Relaxed surfaces of Bi3Os3O11 (Pn-3)

Miller indices refer to the conventional cell with roughly a = 9.4 Å. A slab's termination, or an adsorbate's site, needn't be the most stable one. Unless it was free, the lattice is the bulk crystal's, which may come from another functional.

A (100) slab (24 Bi, 88 O and 24 Os atoms, net moment 1 μB), relaxed in r2SCAN with the first 71 atoms held:
136
Lattice="9.3521 0 0 0 9.357 0 0 0 32.686" pbc="T T F"
O 7.014 2.339 11.435
O 7.076 5.638 11.904
O 6.952 8.397 11.904
Bi 4.676 0 12.241
Bi 0 4.679 12.241
O 2.4 0.96 12.578
O 2.276 3.719 12.578
O 2.338 7.018 13.047
O 9.019 6.952 13.196
O 5.009 7.084 13.196
Bi 8.258 1.099 13.339
Bi 5.77 3.579 13.339
Os 7.014 7.018 13.328
O 6.058 1.382 13.621
O 7.97 3.297 13.621
O 0.954 5.011 14.513
O 3.722 9.025 14.513
Os 2.338 1.086 14.578
O 0.801 2.339 14.578
O 3.875 2.339 14.578
Os 2.338 3.592 14.578
O 3.722 5.011 14.642
O 7.014 5.483 14.578
Os 1.09 7.018 14.578
Os 3.586 7.018 14.578
O 7.014 8.552 14.578
O 0.954 9.025 14.642
O 7.97 1.382 15.535
O 6.058 3.297 15.535
Bi 5.77 1.099 15.816
Bi 8.258 3.579 15.816
Os 7.014 7.018 15.827
O 5.009 6.952 15.959
O 9.019 7.084 15.959
O 2.338 7.018 16.109
O 2.276 0.96 16.577
O 2.4 3.719 16.577
Bi 0 0 16.915
Bi 4.676 4.679 16.915
O 6.952 5.638 17.252
O 7.076 8.397 17.252
O 7.014 2.339 17.721
O 0.333 2.273 17.87
O 4.343 2.405 17.87
Os 2.338 2.339 18.002
Bi 1.094 5.778 18.013
Bi 3.582 8.258 18.013
O 3.294 6.06 18.294
O 1.382 7.975 18.294
O 8.398 0.332 19.187
O 5.63 4.346 19.187
O 5.63 0.332 19.316
O 2.338 0.805 19.251
Os 5.766 2.339 19.251
Os 8.263 2.339 19.251
O 2.338 3.874 19.251
O 8.398 4.346 19.316
Os 7.014 5.765 19.251
O 5.477 7.018 19.251
O 8.551 7.018 19.251
Os 7.014 8.271 19.251
O 1.382 6.06 20.209
O 3.294 7.975 20.209
Os 2.338 2.339 20.501
Bi 3.582 5.778 20.49
Bi 1.094 8.258 20.49
O 4.343 2.273 20.633
O 0.333 2.405 20.633
O 7.014 2.339 20.782
O 7.076 5.638 21.251
O 6.952 8.397 21.251
O 2.228 0.868 7.389
O 2.448 3.81 7.389
Bi 0.08 0.146 7.728
Bi 4.596 4.533 7.728
O 6.971 5.72 8.034
O 7.057 8.316 8.034
O 7.014 2.339 8.388
O 0.346 2.226 8.523
O 4.33 2.453 8.523
Os 2.338 2.339 8.675
Bi 1.16 5.424 8.67
O 3.314 6.039 8.732
O 1.362 7.996 8.732
Bi 3.516 8.612 8.67
O 8.451 0.317 9.78
O 5.577 4.361 9.78
Os 7.031 5.801 9.841
Os 6.997 8.235 9.841
O 2.333 0.773 9.938
Os 5.784 2.315 9.886
Os 8.244 2.363 9.886
O 2.343 3.905 9.938
O 5.465 6.988 9.89
O 8.563 7.047 9.89
O 5.602 0.305 9.973
O 8.426 4.374 9.973
O 1.412 6.06 10.779
O 3.264 7.976 10.779
Bi 3.637 5.847 11.086
Bi 1.039 8.189 11.086
Os 2.338 2.339 11.183
O 4.347 2.264 11.268
O 0.329 2.414 11.268
Bi 9.345 4.71 21.59
Bi 4.683 9.326 21.59
O 2.501 0.934 21.925
O 2.175 3.745 21.925
O 2.338 7.018 22.514
O 9.027 6.98 22.51
O 5.001 7.055 22.51
Os 7.014 7.018 22.599
Bi 8.202 0.954 22.918
Bi 5.826 3.725 22.918
O 5.932 1.446 23.059
O 8.096 3.232 23.059
Os 2.234 1.026 23.828
Os 2.443 3.652 23.828
O 0.974 5.024 23.753
O 3.702 9.012 23.753
O 7.067 5.404 23.887
O 6.962 8.631 23.887
O 3.726 5.016 24.001
Os 1.069 7.011 24.022
Os 3.607 7.024 24.022
O 0.95 9.02 24.001
O 3.576 2.193 24.642
O 1.1 2.485 24.642
O 7.941 1.395 25.043
O 6.087 3.284 25.043
Os 7.014 7.018 24.996
Bi 5.631 1.187 25.149
Bi 8.397 3.492 25.149
O 8.9 6.979 25.21
O 5.128 7.057 25.21
O 2.338 7.018 25.497

A (100) slab (24 Bi, 88 O and 24 Os atoms, net moment 0.7 μB), relaxed in r2SCAN with the first 76 atoms held:
136
Lattice="9.3521 0 0 0 9.357 0 0 0 33.8292" pbc="T T F"
O 7.014 2.339 11.435
O 7.076 5.638 11.904
O 6.952 8.397 11.904
Bi 4.676 0 12.241
Bi 0 4.679 12.241
O 2.4 0.96 12.578
O 2.276 3.719 12.578
O 2.338 7.018 13.047
O 9.019 6.952 13.196
O 5.009 7.084 13.196
Bi 8.258 1.099 13.339
Bi 5.77 3.579 13.339
Os 7.014 7.018 13.328
O 6.058 1.382 13.621
O 7.97 3.297 13.621
O 0.954 5.011 14.513
O 3.722 9.025 14.513
Os 2.338 1.086 14.578
O 0.801 2.339 14.578
O 3.875 2.339 14.578
Os 2.338 3.592 14.578
O 3.722 5.011 14.642
O 7.014 5.483 14.578
Os 1.09 7.018 14.578
Os 3.586 7.018 14.578
O 7.014 8.552 14.578
O 0.954 9.025 14.642
O 7.97 1.382 15.535
O 6.058 3.297 15.535
Bi 5.77 1.099 15.816
Bi 8.258 3.579 15.816
Os 7.014 7.018 15.827
O 5.009 6.952 15.959
O 9.019 7.084 15.959
O 2.338 7.018 16.109
O 2.276 0.96 16.577
O 2.4 3.719 16.577
Bi 0 0 16.915
Bi 4.676 4.679 16.915
O 6.952 5.638 17.252
O 7.076 8.397 17.252
O 7.014 2.339 17.721
O 0.333 2.273 17.87
O 4.343 2.405 17.87
Os 2.338 2.339 18.002
Bi 1.094 5.778 18.013
Bi 3.582 8.258 18.013
O 3.294 6.06 18.294
O 1.382 7.975 18.294
O 8.398 0.332 19.187
O 5.63 4.346 19.187
O 5.63 0.332 19.316
O 2.338 0.805 19.251
Os 5.766 2.339 19.251
Os 8.263 2.339 19.251
O 2.338 3.874 19.251
O 8.398 4.346 19.316
Os 7.014 5.765 19.251
O 5.477 7.018 19.251
O 8.551 7.018 19.251
Os 7.014 8.271 19.251
O 1.382 6.06 20.209
O 3.294 7.975 20.209
Os 2.338 2.339 20.501
Bi 3.582 5.778 20.49
Bi 1.094 8.258 20.49
O 4.343 2.273 20.633
O 0.333 2.405 20.633
O 7.014 2.339 20.782
O 7.076 5.638 21.251
O 6.952 8.397 21.251
Bi 4.676 0 21.588
Bi 0 4.679 21.588
O 2.4 0.96 21.925
O 2.276 3.719 21.925
O 2.338 7.018 22.394
O 2.209 0.854 7.372
O 2.467 3.824 7.372
Bi 0.167 0.165 7.721
Bi 4.509 4.514 7.721
O 7.014 2.339 8.358
O 0.344 2.216 8.505
O 4.332 2.463 8.505
Os 2.338 2.339 8.685
Bi 1.159 5.424 8.72
O 3.313 6.049 8.749
O 1.363 7.987 8.749
Bi 3.517 8.611 8.72
O 8.412 0.316 9.708
O 5.616 4.363 9.708
O 5.603 0.307 9.925
O 2.313 0.767 9.936
Os 5.784 2.315 9.873
Os 8.244 2.364 9.873
O 2.363 3.912 9.936
O 8.425 4.372 9.925
Os 7.027 5.816 9.913
O 5.457 6.994 9.935
O 8.571 7.041 9.935
Os 7.001 8.22 9.913
O 1.425 6.061 10.802
O 3.251 7.975 10.802
Bi 3.647 5.847 11.116
Bi 1.029 8.188 11.116
Os 2.338 2.339 11.185
O 4.355 2.25 11.279
O 0.321 2.428 11.279
O 8.985 6.969 22.495
O 5.043 7.067 22.495
Os 7.014 7.018 22.619
Bi 8.179 0.953 22.93
Bi 5.849 3.725 22.93
O 5.963 1.404 23.051
O 8.065 3.275 23.051
O 0.978 5.042 23.736
O 3.698 8.993 23.736
Os 2.256 1.02 23.832
Os 2.42 3.658 23.832
O 3.698 5.043 23.914
O 6.989 5.463 23.876
Os 1.059 7.023 23.939
Os 3.617 7.012 23.939
O 7.039 8.573 23.876
O 0.978 8.992 23.914
O 3.617 2.211 24.508
O 1.059 2.468 24.508
O 7.947 1.428 25.043
O 6.082 3.25 25.043
O 8.871 6.983 25.107
O 5.158 7.053 25.107
Bi 5.801 1.036 25.192
Bi 8.227 3.643 25.192
Os 7.014 7.018 25.339
O 2.338 7.018 25.399
O 7.062 5.715 26.525
O 6.966 8.32 26.525

A (110) slab (24 Bi, 88 O and 24 Os atoms, net moment 7.6 μB), relaxed in r2SCAN with the first 52 atoms held:
136
Lattice="9.3521 0 0 0 13.226 0 0 0 27.5949" pbc="T T F"
O 0.333 2.27 11.448
O 9.019 8.883 11.448
O 2.276 0.427 11.462
Os 2.338 2.41 11.495
O 7.076 7.04 11.462
Os 7.014 9.023 11.495
Os 5.766 3.293 12.379
Os 8.263 3.293 12.379
Bi 0 6.6 12.379
Os 1.09 9.906 12.379
Os 3.586 9.906 12.379
Bi 0 13.213 12.379
Os 2.338 4.176 13.263
O 0.333 4.316 13.31
O 2.276 6.159 13.296
Os 7.014 10.789 13.263
O 9.019 10.929 13.31
O 7.076 12.772 13.296
O 4.343 4.223 13.403
O 5.009 10.836 13.403
O 2.338 2.207 13.464
O 7.014 4.375 13.462
O 7.014 8.821 13.464
O 2.338 10.988 13.462
O 8.398 1.828 13.752
O 5.63 1.919 13.843
O 0.954 8.441 13.752
O 3.722 8.532 13.843
Bi 5.77 6.598 13.933
Bi 3.582 13.211 13.933
O 7.97 6.597 14.332
O 1.382 13.21 14.332
Os 7.014 0.87 14.8
Os 2.338 7.483 14.8
O 2.4 4.207 15.246
O 6.952 10.82 15.246
O 3.294 1.337 15.686
Bi 1.094 1.736 15.686
Bi 4.676 3.29 15.686
Bi 8.258 4.843 15.686
O 6.058 5.242 15.685
O 0.801 6.596 15.686
O 3.875 6.596 15.686
O 6.058 7.95 15.686
Bi 8.258 8.349 15.686
Bi 4.676 9.903 15.686
Bi 1.094 11.457 15.686
O 3.294 11.855 15.685
O 5.477 13.209 15.686
O 8.551 13.209 15.686
O 6.952 2.372 16.125
O 2.4 8.985 16.125
Bi 5.642 0.13 7.36
Bi 3.71 6.743 7.36
O 3.894 1.902 7.458
O 5.458 8.515 7.458
O 7.912 0.29 7.552
O 1.44 6.903 7.552
O 5.673 5.985 8.243
O 3.679 12.598 8.243
Os 2.595 0.979 8.441
Os 6.757 7.592 8.441
Bi 0.885 5.252 8.754
Bi 8.467 11.865 8.754
O 6.966 3.917 8.899
O 3.177 5.284 8.884
O 8.372 6.529 8.929
O 2.386 10.53 8.899
O 6.175 11.897 8.884
O 0.981 13.142 8.929
O 6 1.38 9.044
O 3.352 7.993 9.044
Bi 8.167 1.995 9.248
Bi 4.746 3.296 9.153
Bi 1.185 8.608 9.248
Bi 4.606 9.909 9.153
O 2.179 2.497 9.511
O 7.173 9.11 9.511
Os 6.957 5.583 9.95
Os 2.395 12.196 9.95
O 8.046 0.002 10.353
O 1.306 6.615 10.353
Bi 3.453 6.354 10.888
Bi 5.899 12.967 10.888
O 5.505 4.734 10.972
O 3.847 11.347 10.972
O 8.394 4.804 11.058
O 0.958 11.417 11.058
O 7.044 2.168 11.291
O 4.338 2.379 11.31
O 2.332 4.424 11.303
O 2.308 8.781 11.291
O 5.014 8.992 11.31
O 7.02 11.037 11.303
Os 2.311 5.72 16.573
Os 7.041 12.333 16.573
O 1.389 0.016 17.154
O 7.963 6.629 17.154
Bi 3.674 0.05 17.472
O 0.94 4.726 17.538
O 3.802 4.686 17.465
Bi 5.678 6.663 17.472
O 5.55 11.299 17.465
O 8.412 11.339 17.538
O 6.944 4.264 17.823
O 2.409 10.878 17.823
O 4.953 2.342 17.932
O 2.344 2.385 17.875
O 4.399 8.955 17.932
O 7.009 8.998 17.875
O 6.993 0.385 18.003
O 8.971 2.264 18.015
O 2.359 6.998 18.003
O 0.381 8.877 18.015
Os 6.957 2.286 18.099
Os 2.395 8.899 18.099
Os 3.527 3.498 18.949
Os 5.825 10.111 18.949
Os 1.001 3.323 19
Os 8.351 9.936 19
Bi 0.321 0.074 19.204
Bi 9.031 6.688 19.204
Os 6.923 4.106 19.713
Os 2.429 10.719 19.713
O 8.906 4.275 19.819
O 7.047 6.018 19.804
O 0.446 10.888 19.819
O 2.305 12.631 19.804
O 5.03 4.161 19.879
O 4.322 10.774 19.879
O 2.248 4.42 20.036
O 7.104 11.033 20.036
O 6.998 2.216 20.063
O 2.354 8.829 20.063
O 1.106 1.894 20.173
O 8.246 8.507 20.173
